Relaxed structures: AgBiOSe

Films of AgBiOSe with (101) faces were cut to different thicknesses. Each has the bulk's composition, and bare surfaces. Indices refer to the conventional cell of the ordered crystal (P4/nmm). The in-plane lattice was held at the bulk's, and all atoms relaxed.

AgBiOSe (P4/nmm), relaxed in r2SCAN+D3(BJ)-ATM:
{"group": "P4/nmm", "origin": 2, "cell": {"a": 3.978, "c": 9.506}, "sites": [["Ag", "2a", 0.25, 0.75, 0], ["Bi", "2c", 0.25, 0.25, 0.6294], ["O", "2b", 0.25, 0.75, 0.5], ["Se", "2c", 0.25, 0.25, 0.2024]]}

The (101) surface of AgBiOSe (P4/nmm), 3.7 Å film, relaxed in HSE06:
8
Lattice="10.3164 0 0 0 3.9939 0 0 0 16.2976" pbc="T T F"
O 3.799 0 7.226
Bi 5.03 1.997 7.186
Ag 8.722 1.997 7.238
Se 7.091 0 7.936
Se 0.884 1.997 8.362
Bi 2.946 0 9.112
Ag 9.57 0 9.06
O 4.177 1.997 9.072

The (101) surface of AgBiOSe (P4/nmm), 3.7 Å film, relaxed in PBEsol:
8
Lattice="10.2002 0 0 0 3.9671 0 0 0 16.2976" pbc="T T F"
O 3.759 0 7.188
Bi 5.015 1.984 7.21
Ag 8.435 1.984 7.474
Se 0.932 1.984 8.042
Se 6.954 0 8.256
Ag 9.651 0 8.824
Bi 2.871 0 9.087
O 4.127 1.984 9.11

The (101) surface of AgBiOSe (P4/nmm), 3.7 Å film, relaxed in r2SCAN:
8
Lattice="10.3726 0 0 0 3.9921 0 0 0 16.2976" pbc="T T F"
O 3.828 0 7.217
Bi 5.065 1.996 7.187
Ag 8.678 1.996 7.364
Se 7.087 0 8.08
Se 0.933 1.996 8.217
Ag 9.714 0 8.934
Bi 2.954 0 9.11
O 4.192 1.996 9.08

The (101) surface of AgBiOSe (P4/nmm), 3.7 Å film, relaxed in r2SCAN+D3(BJ)-ATM:
8
Lattice="10.3047 0 0 0 3.9778 0 0 0 16.2976" pbc="T T F"
O 3.788 0 7.218
Bi 5.029 1.989 7.178
Ag 8.628 1.989 7.351
Se 7.037 0 8.085
Se 0.93 1.989 8.213
Ag 9.644 0 8.947
Bi 2.937 0 9.12
O 4.178 1.989 9.08

The (101) surface of AgBiOSe (P4/nmm), 7.3 Å film, relaxed in HSE06:
16
Lattice="10.3164 0 0 0 3.9939 0 0 0 19.9523" pbc="T T F"
Se 7.516 0 6.442
Ag 9.14 1.997 7.054
O 4.555 0 7.597
Bi 5.768 1.997 8.021
Bi 2.688 0 8.571
Ag 8.56 0 8.962
O 3.531 1.997 9.185
Se 0.148 1.997 9.481
Se 6.267 0 10.471
O 2.884 0 10.768
Ag 8.172 1.997 10.99
Bi 3.727 1.997 11.381
Bi 0.647 0 11.931
O 1.861 1.997 12.355
Ag 7.592 0 12.898
Se 9.216 1.997 13.511

The (101) surface of AgBiOSe (P4/nmm), 7.3 Å film, relaxed in PBEsol:
16
Lattice="10.2002 0 0 0 3.9671 0 0 0 19.9523" pbc="T T F"
Se 7.511 0 6.439
Ag 9.015 1.984 7.204
O 4.507 0 7.538
Bi 5.721 1.984 7.999
Bi 2.626 0 8.557
Ag 8.424 0 9.007
O 3.511 1.984 9.173
Se 0.18 1.984 9.489
Se 6.163 0 10.463
O 2.832 0 10.779
Ag 8.12 1.984 10.945
Bi 3.717 1.984 11.396
Bi 0.622 0 11.953
O 1.836 1.984 12.414
Ag 7.528 0 12.748
Se 9.033 1.984 13.513

The (101) surface of AgBiOSe (P4/nmm), 7.3 Å film, relaxed in r2SCAN:
16
Lattice="10.3726 0 0 0 3.9921 0 0 0 19.9523" pbc="T T F"
Se 7.576 0 6.43
Ag 9.16 1.996 7.147
O 4.566 0 7.563
Bi 5.786 1.996 7.987
Bi 2.693 0 8.56
Ag 8.593 0 8.989
O 3.554 1.996 9.179
Se 0.166 1.996 9.496
Se 6.284 0 10.456
O 2.896 0 10.774
Ag 8.23 1.996 10.964
Bi 3.757 1.996 11.393
Bi 0.664 0 11.965
O 1.884 1.996 12.389
Ag 7.663 0 12.805
Se 9.247 1.996 13.522

The (101) surface of AgBiOSe (P4/nmm), 7.3 Å film, relaxed in r2SCAN+D3(BJ)-ATM:
16
Lattice="10.3047 0 0 0 3.9778 0 0 0 19.9523" pbc="T T F"
Se 7.547 0 6.432
Ag 9.131 1.989 7.158
O 4.532 0 7.549
Bi 5.751 1.989 7.978
Bi 2.663 0 8.56
Ag 8.543 0 8.994
O 3.536 1.989 9.178
Se 0.176 1.989 9.51
Se 6.232 0 10.442
O 2.872 0 10.774
Ag 8.17 1.989 10.958
Bi 3.745 1.989 11.392
Bi 0.657 0 11.974
O 1.876 1.989 12.404
Ag 7.582 0 12.794
Se 9.166 1.989 13.52

The (101) surface of AgBiOSe (P4/nmm), 11.0 Å film, relaxed in HSE06:
24
Lattice="10.3164 0 0 0 3.9939 0 0 0 23.6071" pbc="T T F"
Se 7.503 0 6.393
Ag 9.109 1.997 6.907
O 4.419 0 7.505
Bi 5.639 1.997 7.891
Bi 2.663 0 8.708
Ag 8.76 0 8.831
O 3.592 1.997 9.25
Se 0.177 1.997 9.578
Se 6.233 0 10.217
Ag 8.086 1.997 10.824
O 2.882 0 10.962
Bi 3.983 1.997 11.517
Bi 0.872 0 12.09
O 1.972 1.997 12.645
Ag 7.085 0 12.783
Se 8.938 1.997 13.39
Se 4.678 0 14.029
O 1.263 0 14.357
Ag 6.411 1.997 14.776
Bi 2.192 1.997 14.899
Bi 9.532 0 15.716
O 0.436 1.997 16.102
Ag 6.062 0 16.701
Se 7.668 1.997 17.214

The (101) surface of AgBiOSe (P4/nmm), 11.0 Å film, relaxed in PBEsol:
24
Lattice="10.2002 0 0 0 3.9671 0 0 0 23.6071" pbc="T T F"
Se 7.545 0 6.434
Ag 9.018 1.984 7.188
O 4.405 0 7.443
Bi 5.629 1.984 7.86
Bi 2.633 0 8.681
Ag 8.604 0 9
O 3.585 1.984 9.22
Se 0.197 1.984 9.622
Se 6.146 0 10.224
O 2.851 0 10.945
Ag 7.969 1.984 10.878
Bi 3.971 1.984 11.528
Bi 0.829 0 12.08
Ag 7.032 0 12.729
O 1.949 1.984 12.662
Se 8.854 1.984 13.383
Se 4.603 0 13.985
O 1.215 0 14.387
Ag 6.397 1.984 14.607
Bi 2.167 1.984 14.926
Bi 9.371 0 15.747
O 0.395 1.984 16.164
Ag 5.982 0 16.419
Se 7.456 1.984 17.173

The (101) surface of AgBiOSe (P4/nmm), 11.0 Å film, relaxed in r2SCAN:
24
Lattice="10.3726 0 0 0 3.9921 0 0 0 23.6071" pbc="T T F"
Se 7.575 0 6.401
Ag 9.138 1.996 7.077
O 4.438 0 7.463
Bi 5.67 1.996 7.847
Bi 2.67 0 8.673
Ag 8.771 0 8.927
O 3.605 1.996 9.224
Se 0.183 1.996 9.601
Se 6.252 0 10.21
O 2.889 0 10.945
Ag 8.113 1.996 10.852
Bi 4 1.996 11.504
Bi 0.881 0 12.103
O 1.993 1.996 12.662
Ag 7.141 0 12.755
Se 9.002 1.996 13.397
Se 4.698 0 14.007
O 1.276 0 14.383
Ag 6.483 1.996 14.68
Bi 2.211 1.996 14.934
Bi 9.584 0 15.76
O 0.443 1.996 16.144
Ag 6.116 0 16.531
Se 7.679 1.996 17.206

The (101) surface of AgBiOSe (P4/nmm), 11.0 Å film, relaxed in r2SCAN+D3(BJ)-ATM:
24
Lattice="10.3047 0 0 0 3.9778 0 0 0 23.6071" pbc="T T F"
Se 7.559 0 6.416
Ag 9.12 1.989 7.113
O 4.416 0 7.456
Bi 5.644 1.989 7.848
Bi 2.648 0 8.672
Ag 8.709 0 8.955
O 3.589 1.989 9.219
Se 0.194 1.989 9.626
Se 6.204 0 10.212
O 2.867 0 10.94
Ag 8.053 1.989 10.863
Bi 3.982 1.989 11.506
Bi 0.868 0 12.101
Ag 7.101 0 12.744
O 1.982 1.989 12.667
Se 8.95 1.989 13.396
Se 4.655 0 13.981
O 1.26 0 14.388
Ag 6.445 1.989 14.652
Bi 2.201 1.989 14.935
Bi 9.51 0 15.759
O 0.433 1.989 16.151
Ag 6.034 0 16.494
Se 7.595 1.989 17.191
